Relaxed structures from a DFT study of the CsCl-type NiAl(110) / 27.6 O atoms per nm² / CsCl-type NiAl(110) junction

They can include metastable forms and reference structures, such as a clean host or a free molecule. Learned potentials proposed many of the starting structures, and made any amorphous part.

The stack (Al57Ni57O16, net moment 1.5 μB), relaxed in r2SCAN under constraints:
130
Lattice="7.0148 0 0 2.3382 8.267 0 0 0 39" pbc="T T F"
Ni 3.507 0 6.5
Al 5.846 0.827 6.5
Ni 1.169 1.653 6.5
Al 3.507 2.48 6.5
Ni 5.846 3.307 6.5
Al 1.169 4.133 6.5
Ni 3.507 4.96 6.5
Al 5.846 5.787 6.5
Ni 8.184 6.614 6.5
Al 3.507 7.44 6.5
Ni 0 0 8.525
Al 2.338 0.827 8.525
Ni 4.676 1.653 8.525
Al 7.015 2.48 8.525
Ni 2.338 3.307 8.525
Al 4.676 4.133 8.525
Ni 7.015 4.96 8.525
Al 2.338 5.787 8.525
Ni 4.676 6.614 8.525
Al 7.015 7.44 8.525
Al 5.837 0.831 10.533
Ni 5.859 3.299 10.546
Al 1.177 4.128 10.522
Ni 3.506 4.961 10.543
Al 5.852 5.786 10.526
Ni 8.189 6.611 10.54
Al 3.507 7.441 10.541
Ni 3.491 0.008 10.571
Ni 1.172 1.647 10.572
Al 3.51 2.473 10.55
Ni 6.987 0.011 12.493
Ni 2.337 3.3 12.515
Al 4.685 4.125 12.539
Ni 7.029 4.958 12.491
Ni 4.719 6.582 12.513
Ni 4.668 1.664 12.566
Al 7.028 2.475 12.6
Al 2.336 5.798 12.576
Al 7.033 7.462 12.558
Al 2.303 0.802 12.656
Ni 3.52 5.025 14.442
Ni 5.871 3.298 14.463
Ni 8.18 6.658 14.49
Ni 3.534 7.495 14.461
Ni 5.941 8.232 14.511
Ni 5.91 0.824 14.614
Ni 1.152 1.759 14.602
Al 3.501 2.539 14.626
Ni 1.198 4.196 14.579
Al 5.879 5.757 14.586
Al 0.683 0.316 16.536
Al 7.139 3.333 16.6
Al 2.356 5.419 16.559
Al 7.259 7.629 16.606
O 8.941 7.192 17.25
O 5.613 3.696 17.603
O 1.241 4.363 17.586
O 4.512 0.745 17.72
O 7.136 1.755 17.686
O 6.289 6.581 17.692
O 3.626 5.462 17.797
O 1.782 0.009 17.926
Al 5.434 2.083 18.296
Al 5.278 5.291 18.363
Al 3.08 6.893 18.833
Al 5.731 8.006 18.786
Al 1.195 1.342 19.257
Al 8.061 4.545 19.328
O 4.692 6.622 19.695
O 2.846 1.172 19.822
O 0.183 0.053 19.924
O 6.355 4.877 19.931
O 1.962 5.888 19.9
O 5.234 2.267 20.034
O 0.86 2.934 20.027
O 6.884 7.709 20.368
Al 6.342 3.302 21.019
Al 8.565 7.272 21.005
Al 4.115 1.219 21.058
Al 5.794 6.313 21.082
Al 0.586 0.85 23.034
Ni 5.273 2.404 23.038
Ni 5.336 4.822 23.003
Ni 7.549 5.789 22.997
Ni 7.605 3.324 23.14
Ni 2.973 4.081 23.112
Ni 2.805 6.667 23.104
Ni 7.624 8.213 23.123
Ni 2.974 1.571 23.181
Ni 5.228 7.369 23.151
Al 4.137 5.781 24.904
Al 4.133 0.807 25.049
Al 1.801 2.513 25.036
Al 6.457 4.136 25.009
Ni 1.784 4.965 25.037
Ni 1.745 0.035 25.109
Ni 6.462 1.648 25.123
Ni 4.15 3.292 25.093
Ni 6.467 6.608 25.116
Al 8.774 7.424 25.065
Ni 5.285 4.972 27.024
Ni 2.977 6.598 27.03
Ni 5.289 0.001 27.081
Al 0.612 0.827 27.085
Ni 2.952 1.657 27.061
Al 5.289 2.488 27.084
Ni 7.629 3.311 27.054
Al 2.956 4.14 27.054
Al 7.64 5.78 27.068
Al 5.292 7.438 27.069
Al 4.125 0.826 29.082
Ni 6.464 1.652 29.082
Al 1.787 2.479 29.082
Ni 4.125 3.306 29.082
Al 6.464 4.133 29.082
Ni 1.787 4.959 29.082
Al 4.125 5.786 29.082
Ni 6.464 6.613 29.082
Al 8.802 7.439 29.082
Ni 4.125 8.266 29.082
Al 0.618 0.826 31.107
Ni 2.956 1.652 31.107
Al 5.294 2.479 31.107
Ni 7.633 3.306 31.107
Al 2.956 4.133 31.107
Ni 5.294 4.959 31.107
Al 7.633 5.786 31.107
Ni 2.956 6.613 31.107
Al 5.294 7.439 31.107
Ni 7.633 8.266 31.107

One of the parted halves (Al22Ni28), relaxed in r2SCAN with the first 20 atoms held:
50
Lattice="7.0148 0 0 2.3382 8.267 0 0 0 39" pbc="T T F"
Ni 3.507 0 6.5
Al 5.846 0.827 6.5
Ni 1.169 1.653 6.5
Al 3.507 2.48 6.5
Ni 5.846 3.307 6.5
Al 1.169 4.133 6.5
Ni 3.507 4.96 6.5
Al 5.846 5.787 6.5
Ni 8.184 6.614 6.5
Al 3.507 7.44 6.5
Ni 0 0 8.525
Al 2.338 0.827 8.525
Ni 4.676 1.653 8.525
Al 7.015 2.48 8.525
Ni 2.338 3.307 8.525
Al 4.676 4.133 8.525
Ni 7.015 4.96 8.525
Al 2.338 5.787 8.525
Ni 4.676 6.614 8.525
Al 7.015 7.44 8.525
Al 5.841 0.828 10.537
Al 3.505 2.481 10.546
Ni 5.855 3.298 10.549
Al 1.169 4.134 10.533
Ni 3.499 4.971 10.549
Al 5.848 5.788 10.546
Al 3.512 7.44 10.537
Ni 3.507 0.001 10.555
Ni 1.162 1.659 10.557
Ni 8.19 6.609 10.557
Ni 0 0.001 12.503
Ni 4.652 1.669 12.547
Ni 2.339 3.308 12.526
Ni 7.014 4.962 12.526
Ni 4.7 6.602 12.546
Al 2.318 0.806 12.588
Al 7.008 2.481 12.606
Al 4.677 4.135 12.556
Al 2.344 5.789 12.606
Al 7.035 7.464 12.586
Ni 3.509 0.003 14.467
Ni 5.877 0.799 14.461
Ni 1.171 1.664 14.47
Ni 5.823 3.302 14.471
Ni 1.171 4.137 14.478
Ni 3.534 4.972 14.472
Ni 8.184 6.611 14.47
Ni 3.479 7.476 14.461
Al 3.492 2.507 14.637
Al 5.863 5.768 14.636

One of the parted halves (Al35Ni29O16), relaxed in r2SCAN with the first 20 atoms held:
80
Lattice="7.0148 0 0 2.3382 8.267 0 0 0 39" pbc="T T F"
Al 4.055 0.771 29.049
Ni 6.393 1.598 29.049
Al 1.717 2.425 29.049
Ni 4.055 3.251 29.049
Al 6.393 4.078 29.049
Ni 1.717 4.905 29.049
Al 4.055 5.731 29.049
Ni 6.393 6.558 29.049
Al 8.731 7.385 29.049
Ni 4.055 8.212 29.049
Al 0.548 0.771 31.074
Ni 2.886 1.598 31.074
Al 5.224 2.425 31.074
Ni 7.562 3.251 31.074
Al 2.886 4.078 31.074
Ni 5.224 4.905 31.074
Al 7.562 5.731 31.074
Ni 2.886 6.558 31.074
Al 5.224 7.385 31.074
Ni 7.562 8.212 31.074
O 8.658 8.179 15.615
O 1.64 4.375 16.248
Al 0.544 0.186 16.778
Al 7.621 7.577 16.854
Al 7.662 3.463 17.306
O 7.233 1.774 17.458
Al 2.406 5.148 17.576
O 6.419 6.628 17.585
O 5.96 3.826 17.692
O 2.067 6.954 17.747
O 4.279 8.1 17.67
O 4.724 0.793 17.807
Al 5.682 2.173 18.303
O 3.933 5.393 18.294
Al 5.653 5.379 18.529
Al 3.353 0.012 18.632
O 1.558 4.049 18.75
Al 3.394 7.001 19.113
O 5.162 6.95 19.78
O 3.072 1.241 19.952
O 5.437 2.431 20.019
O 0.512 0.215 20.064
O 6.52 4.978 20.127
O 2.273 6.092 20.286
Al 1.343 4.586 20.462
Al 1.589 1.289 21.012
Al 4.405 1.425 21.163
Al 6.005 3.611 21.304
Al 6.008 6.462 21.325
Al 8.963 7.517 21.332
Ni 0.937 3.07 22.457
Ni 7.296 8.054 22.797
Al 3.054 3.964 22.957
Ni 7.622 5.503 22.967
Ni 0.485 0.679 23.133
Ni 2.876 1.543 23.093
Ni 5.132 5.044 23.074
Ni 4.932 7.471 23.125
Ni 5.234 2.416 23.162
Ni 2.862 6.385 23.217
Al 6.451 4.008 24.777
Al 1.661 2.41 24.938
Al 8.669 7.395 24.917
Al 4.072 0.738 24.954
Ni 1.76 4.858 25.049
Ni 6.388 6.515 24.963
Ni 6.377 1.58 25.143
Ni 4.034 3.253 25.123
Al 4.071 5.756 25.1
Ni 4.004 8.251 25.18
Ni 2.886 1.596 27.018
Ni 7.557 3.276 26.991
Ni 5.268 4.88 27.009
Al 7.561 5.73 26.993
Ni 2.861 6.578 27.045
Al 5.24 7.371 27.037
Ni 7.551 8.194 27.026
Al 0.531 0.785 27.083
Al 5.225 2.419 27.054
Al 2.881 4.082 27.055

One of the parted halves (Al24Ni28O), relaxed in r2SCAN with the first 20 atoms held:
53
Lattice="7.0148 0 0 2.3382 8.267 0 0 0 39" pbc="T T F"
Ni 3.507 0 6.5
Al 5.846 0.827 6.5
Ni 1.169 1.653 6.5
Al 3.507 2.48 6.5
Ni 5.846 3.307 6.5
Al 1.169 4.133 6.5
Ni 3.507 4.96 6.5
Al 5.846 5.787 6.5
Ni 8.184 6.614 6.5
Al 3.507 7.44 6.5
Ni 0 0 8.525
Al 2.338 0.827 8.525
Ni 4.676 1.653 8.525
Al 7.015 2.48 8.525
Ni 2.338 3.307 8.525
Al 4.676 4.133 8.525
Ni 7.015 4.96 8.525
Al 2.338 5.787 8.525
Ni 4.676 6.614 8.525
Al 7.015 7.44 8.525
Ni 3.507 0 10.54
Al 5.838 0.823 10.533
Al 3.487 2.486 10.525
Al 1.17 4.133 10.545
Al 5.864 5.781 10.529
Al 3.512 7.437 10.538
Ni 1.152 1.659 10.553
Ni 5.853 3.301 10.55
Ni 3.504 4.968 10.564
Ni 8.194 6.604 10.571
Ni 4.602 1.682 12.472
Ni 2.33 3.277 12.547
Ni 7.022 4.978 12.545
Ni 4.761 6.578 12.496
Ni 9.336 8.253 12.485
Al 2.295 0.785 12.58
Al 6.988 2.471 12.612
Al 4.68 4.126 12.566
Al 2.364 5.782 12.63
Al 7.025 7.491 12.618
Ni 5.775 0.886 14.428
Ni 3.537 7.346 14.422
Ni 1.173 1.682 14.512
Ni 5.841 3.328 14.489
Ni 1.174 4.14 14.5
Ni 3.535 4.903 14.492
Ni 8.17 6.619 14.52
Al 3.529 2.448 14.648
Ni 5.732 8.248 14.575
Al 5.841 5.768 14.667
Al 0.316 0.215 16.184
Al 7.173 7.941 16.313
O 8.472 8.217 17.409

One of the parted halves (Al33Ni29O15), relaxed in r2SCAN with the first 20 atoms held:
77
Lattice="7.0148 0 0 2.3382 8.267 0 0 0 39" pbc="T T F"
Al 4.055 0.771 29.049
Ni 6.393 1.598 29.049
Al 1.717 2.425 29.049
Ni 4.055 3.251 29.049
Al 6.393 4.078 29.049
Ni 1.717 4.905 29.049
Al 4.055 5.731 29.049
Ni 6.393 6.558 29.049
Al 8.731 7.385 29.049
Ni 4.055 8.212 29.049
Al 0.548 0.771 31.074
Ni 2.886 1.598 31.074
Al 5.224 2.425 31.074
Ni 7.562 3.251 31.074
Al 2.886 4.078 31.074
Ni 5.224 4.905 31.074
Al 7.562 5.731 31.074
Ni 2.886 6.558 31.074
Al 5.224 7.385 31.074
Ni 7.562 8.212 31.074
O 6.74 1.61 17.395
O 3.082 7.125 17.588
O 3.658 1.658 17.75
O 5.637 4.156 17.915
Al 7.129 3.132 17.976
O 7.993 4.702 17.973
Al 6.581 0.027 18.054
O 7.226 7.445 18.123
Al 6.572 5.717 18.421
Al 4.352 3.038 18.493
Al 3.446 0.188 18.608
Al 3.515 6.09 18.857
O 3.294 4.315 19.012
O 5.156 6.707 19.26
Al 1.629 4.537 19.659
O 0.118 0.363 19.815
O 7.799 2.938 19.814
O 2.821 0.995 20.117
O 5.09 2.554 20.101
O 6.818 5.153 20.239
O 2.276 6.1 20.176
Al 1.221 1.419 20.754
O 7.129 7.873 20.874
Al 6.254 3.553 21.079
Al 5.941 6.499 21.135
Al 8.897 7.538 21.096
Al 4.232 1.355 21.178
Ni 0.461 0.462 22.985
Ni 7.561 2.836 22.965
Al 2.831 3.86 22.986
Ni 5.064 4.889 22.958
Ni 7.497 5.321 23.044
Ni 2.68 1.46 23.098
Ni 5.122 2.352 23.132
Ni 2.722 6.284 23.096
Ni 4.886 7.306 23.081
Ni 7.345 7.917 23.075
Al 6.372 4.005 24.85
Al 4.059 0.761 24.942
Al 8.704 7.359 24.942
Al 4.044 5.745 25.003
Ni 6.365 6.497 24.982
Ni 6.423 1.543 25.064
Al 1.695 2.4 25.074
Ni 4.011 3.274 25.11
Ni 1.719 4.862 25.081
Ni 4.029 8.244 25.14
Ni 2.908 1.58 27.042
Al 5.233 2.412 27.025
Ni 7.542 3.283 27.028
Ni 5.239 4.886 26.99
Al 7.547 5.737 27.018
Ni 2.872 6.572 27.018
Al 5.237 7.366 27.028
Ni 7.563 8.208 27.013
Al 0.537 0.779 27.07
Al 2.88 4.083 27.062

One of the parted halves (Al23Ni28O), relaxed in r2SCAN with the first 20 atoms held:
52
Lattice="7.0148 0 0 2.3382 8.267 0 0 0 39" pbc="T T F"
Ni 3.507 0 6.5
Al 5.846 0.827 6.5
Ni 1.169 1.653 6.5
Al 3.507 2.48 6.5
Ni 5.846 3.307 6.5
Al 1.169 4.133 6.5
Ni 3.507 4.96 6.5
Al 5.846 5.787 6.5
Ni 8.184 6.614 6.5
Al 3.507 7.44 6.5
Ni 0 0 8.525
Al 2.338 0.827 8.525
Ni 4.676 1.653 8.525
Al 7.015 2.48 8.525
Ni 2.338 3.307 8.525
Al 4.676 4.133 8.525
Ni 7.015 4.96 8.525
Al 2.338 5.787 8.525
Ni 4.676 6.614 8.525
Al 7.015 7.44 8.525
Al 5.85 0.824 10.55
Al 3.497 2.487 10.526
Ni 3.498 4.977 10.544
Al 5.871 5.769 10.509
Al 3.491 7.459 10.54
Ni 5.839 8.261 10.53
Ni 1.157 1.671 10.578
Ni 5.861 3.285 10.56
Al 1.173 4.135 10.551
Ni 8.191 6.601 10.567
Ni 4.746 6.574 12.409
Ni 4.63 1.701 12.478
Ni 2.363 3.307 12.54
Al 4.684 4.144 12.549
Ni 7.002 0.048 12.576
Al 2.33 0.797 12.584
Ni 7.012 4.986 12.563
Al 2.352 5.82 12.612
Al 7.05 7.505 12.574
Al 7.01 2.506 12.674
Ni 3.552 5.013 14.441
Ni 3.74 7.348 14.403
Ni 3.554 0.038 14.457
Ni 1.199 1.583 14.522
Ni 5.871 3.517 14.546
Ni 1.235 4.182 14.49
Ni 8.221 6.729 14.499
Ni 5.725 1.05 14.576
Al 5.893 5.901 14.613
Al 3.326 2.604 14.748
O 4.867 2.348 15.599
Al 2.435 8.171 15.995

One of the parted halves (Al34Ni29O15), relaxed in r2SCAN with the first 20 atoms held:
78
Lattice="7.0148 0 0 2.3382 8.267 0 0 0 39" pbc="T T F"
Al 4.055 0.771 29.049
Ni 6.393 1.598 29.049
Al 1.717 2.425 29.049
Ni 4.055 3.251 29.049
Al 6.393 4.078 29.049
Ni 1.717 4.905 29.049
Al 4.055 5.731 29.049
Ni 6.393 6.558 29.049
Al 8.731 7.385 29.049
Ni 4.055 8.212 29.049
Al 0.548 0.771 31.074
Ni 2.886 1.598 31.074
Al 5.224 2.425 31.074
Ni 7.562 3.251 31.074
Al 2.886 4.078 31.074
Ni 5.224 4.905 31.074
Al 7.562 5.731 31.074
Ni 2.886 6.558 31.074
Al 5.224 7.385 31.074
Ni 7.562 8.212 31.074
O 2.647 2.888 17.223
O 2.467 6.161 17.249
O 6.443 3.378 17.669
O 4.597 8.236 17.783
Al 2.795 4.453 17.881
Al 8.308 7.178 17.991
O 5.223 0.547 18.066
O 6.754 6.46 18.101
Al 2.037 1.68 18.225
O 4.396 5.105 18.263
Al 6.098 4.866 18.397
Al 3.797 6.773 18.54
Al 6.036 2.023 18.605
Al 6.046 8.009 18.892
O 0.607 1.629 19.292
O 2.066 4.326 19.469
O 2.311 7.219 19.477
O 2.969 1.351 19.846
O 4.905 7.009 19.944
O 5.252 2.48 20.142
O 6.516 4.888 20.234
O 7.109 7.92 20.581
Al 1.414 1.509 20.903
Al 8.295 4.624 20.923
Al 4.256 1.363 21.129
Al 8.831 7.495 21.145
Al 5.959 6.468 21.218
Al 5.869 3.592 21.362
Ni 7.752 3.043 22.754
Ni 0.484 0.536 22.887
Al 3.041 3.863 23.011
Ni 7.574 5.667 22.957
Ni 2.864 6.279 22.952
Ni 2.782 1.455 23.059
Ni 5.145 4.991 23.11
Ni 7.357 8.157 23.141
Ni 5.121 2.365 23.196
Ni 5.009 7.371 23.193
Al 6.435 3.99 24.827
Al 8.729 7.316 24.878
Al 4.023 0.771 25.028
Ni 6.433 1.511 25.035
Al 1.694 2.405 25.01
Ni 1.735 4.835 25.04
Al 4.028 5.783 25.039
Ni 6.399 6.487 25.019
Ni 1.632 0.016 25.133
Ni 4.036 3.291 25.169
Al 5.248 2.401 27.031
Ni 7.549 3.268 27.018
Ni 5.245 4.884 27.004
Al 7.56 5.722 27.007
Ni 2.868 6.579 27.032
Al 5.228 7.375 27.029
Ni 7.564 8.182 27.013
Al 0.53 0.782 27.07
Ni 2.894 1.603 27.054
Al 2.871 4.092 27.065

One of the parted halves (Al35Ni28O16), relaxed in r2SCAN with the first 20 atoms held:
79
Lattice="7.0148 0 0 2.3382 8.267 0 0 0 39" pbc="T T F"
Ni 3.507 0 6.5
Al 5.846 0.827 6.5
Ni 1.169 1.653 6.5
Al 3.507 2.48 6.5
Ni 5.846 3.307 6.5
Al 1.169 4.133 6.5
Ni 3.507 4.96 6.5
Al 5.846 5.787 6.5
Ni 8.184 6.614 6.5
Al 3.507 7.44 6.5
Ni 0 0 8.525
Al 2.338 0.827 8.525
Ni 4.676 1.653 8.525
Al 7.015 2.48 8.525
Ni 2.338 3.307 8.525
Al 4.676 4.133 8.525
Ni 7.015 4.96 8.525
Al 2.338 5.787 8.525
Ni 4.676 6.614 8.525
Al 7.015 7.44 8.525
Al 5.85 0.826 10.546
Al 3.528 2.465 10.547
Ni 5.866 3.296 10.543
Al 1.173 4.135 10.537
Ni 3.503 4.967 10.55
Al 5.843 5.779 10.52
Ni 8.184 6.61 10.54
Ni 5.826 8.266 10.524
Ni 1.168 1.664 10.561
Al 3.478 7.452 10.555
Ni 2.367 3.274 12.49
Al 4.698 4.088 12.541
Ni 6.999 4.985 12.512
Ni 4.682 6.576 12.488
Al 6.992 7.448 12.523
Ni 6.936 0.052 12.601
Al 2.293 0.787 12.565
Ni 4.705 1.594 12.58
Al 7.019 2.516 12.629
Al 2.334 5.789 12.595
Ni 3.536 4.897 14.438
Ni 1.154 1.627 14.51
Ni 5.845 3.34 14.531
Ni 1.222 4.197 14.482
Ni 8.127 6.68 14.459
Ni 3.456 7.363 14.502
Ni 5.783 8.191 14.45
Al 3.55 2.421 14.566
Al 5.799 5.765 14.57
Ni 5.783 0.939 15.048
Al 6.927 7.742 16.397
Al 1.4 2.998 16.497
Al 2.198 5.692 16.457
Al 0.618 0.201 16.617
Al 5.657 2.044 17.208
O 6.882 3.366 17.327
O 1.784 1.426 17.36
O 2.442 4.149 17.447
O 7.729 6.399 17.393
O 3.341 6.824 17.396
O 3.873 0.049 18.268
O 6.439 0.744 18.259
O 4.818 3.121 18.574
Al 6.257 4.182 18.71
Al 2.502 0.95 18.862
Al 3.209 3.698 18.938
Al 7.068 6.933 18.9
O 5.66 5.829 19.017
Al 4.031 6.475 18.95
O 3.173 5.227 19.843
O 3.874 8.021 19.766
Al 6.854 0.378 19.939
O 2.489 2.389 19.883
O 7.551 4.31 19.867
O 8.197 7.092 20.285
Al 1.662 5.397 20.791
O 6.981 1.68 21.027
Al 1.105 2.949 20.998
O 1.707 4.217 22.035

One of the parted halves (Al22Ni29), relaxed in r2SCAN with the first 20 atoms held:
51
Lattice="7.0148 0 0 2.3382 8.267 0 0 0 39" pbc="T T F"
Al 4.055 0.771 29.049
Ni 6.393 1.598 29.049
Al 1.717 2.425 29.049
Ni 4.055 3.251 29.049
Al 6.393 4.078 29.049
Ni 1.717 4.905 29.049
Al 4.055 5.731 29.049
Ni 6.393 6.558 29.049
Al 8.731 7.385 29.049
Ni 4.055 8.212 29.049
Al 0.548 0.771 31.074
Ni 2.886 1.598 31.074
Al 5.224 2.425 31.074
Ni 7.562 3.251 31.074
Al 2.886 4.078 31.074
Ni 5.224 4.905 31.074
Al 7.562 5.731 31.074
Ni 2.886 6.558 31.074
Al 5.224 7.385 31.074
Ni 7.562 8.212 31.074
Al 3.955 0.627 21.604
Ni 5.09 2.182 23.034
Al 2.746 3.993 22.955
Ni 0.388 0.597 23.109
Ni 2.536 1.604 23.115
Ni 7.414 3.012 23.12
Ni 5.113 4.783 23.104
Ni 7.535 5.432 23.093
Ni 2.82 6.421 23.119
Ni 5.161 7.331 23.058
Ni 7.63 7.779 23.085
Al 4.036 0.714 24.827
Ni 3.996 3.212 25.003
Al 6.365 4.047 24.964
Al 4.081 5.736 24.987
Ni 6.438 6.5 25.015
Al 8.776 7.368 25.047
Ni 6.335 1.584 25.058
Al 1.637 2.422 25.084
Ni 1.725 4.894 25.097
Ni 4.051 8.222 25.05
Al 0.538 0.769 27.043
Ni 2.894 1.569 27.009
Al 5.201 2.417 27.023
Al 2.892 4.061 27.035
Ni 5.231 4.897 27.016
Al 7.56 5.737 27.047
Ni 2.907 6.552 27.04
Al 5.238 7.377 27.008
Ni 7.547 8.221 27.006
Ni 7.531 3.267 27.051

One of the parted halves (Al22Ni29, net moment 2.4 μB), relaxed in r2SCAN with the first 20 atoms held:
51
Lattice="7.0148 0 0 2.3382 8.267 0 0 0 39" pbc="T T F"
Al 4.055 0.771 29.049
Ni 6.393 1.598 29.049
Al 1.717 2.425 29.049
Ni 4.055 3.251 29.049
Al 6.393 4.078 29.049
Ni 1.717 4.905 29.049
Al 4.055 5.731 29.049
Ni 6.393 6.558 29.049
Al 8.731 7.385 29.049
Ni 4.055 8.212 29.049
Al 0.548 0.771 31.074
Ni 2.886 1.598 31.074
Al 5.224 2.425 31.074
Ni 7.562 3.251 31.074
Al 2.886 4.078 31.074
Ni 5.224 4.905 31.074
Al 7.562 5.731 31.074
Ni 2.886 6.558 31.074
Al 5.224 7.385 31.074
Ni 7.562 8.212 31.074
Al 3.958 0.628 21.608
Ni 5.081 2.188 23.034
Al 2.751 3.977 22.951
Ni 0.381 0.583 23.101
Ni 2.528 1.595 23.115
Ni 7.404 3 23.114
Ni 5.109 4.791 23.098
Ni 7.535 5.411 23.086
Ni 2.818 6.406 23.114
Ni 5.146 7.333 23.058
Ni 7.62 7.758 23.082
Al 4.036 0.713 24.824
Ni 3.993 3.212 25.007
Al 6.362 4.044 24.963
Al 4.08 5.736 24.99
Ni 6.435 6.496 25.012
Al 8.775 7.367 25.046
Ni 6.334 1.582 25.056
Al 1.637 2.423 25.085
Ni 1.727 4.893 25.095
Ni 4.05 8.224 25.055
Al 0.537 0.77 27.044
Ni 2.895 1.568 27.01
Al 5.201 2.417 27.023
Al 2.891 4.061 27.037
Ni 5.231 4.897 27.017
Al 7.559 5.737 27.045
Ni 2.907 6.552 27.04
Al 5.238 7.376 27.009
Ni 7.545 8.221 27.004
Ni 7.53 3.267 27.051
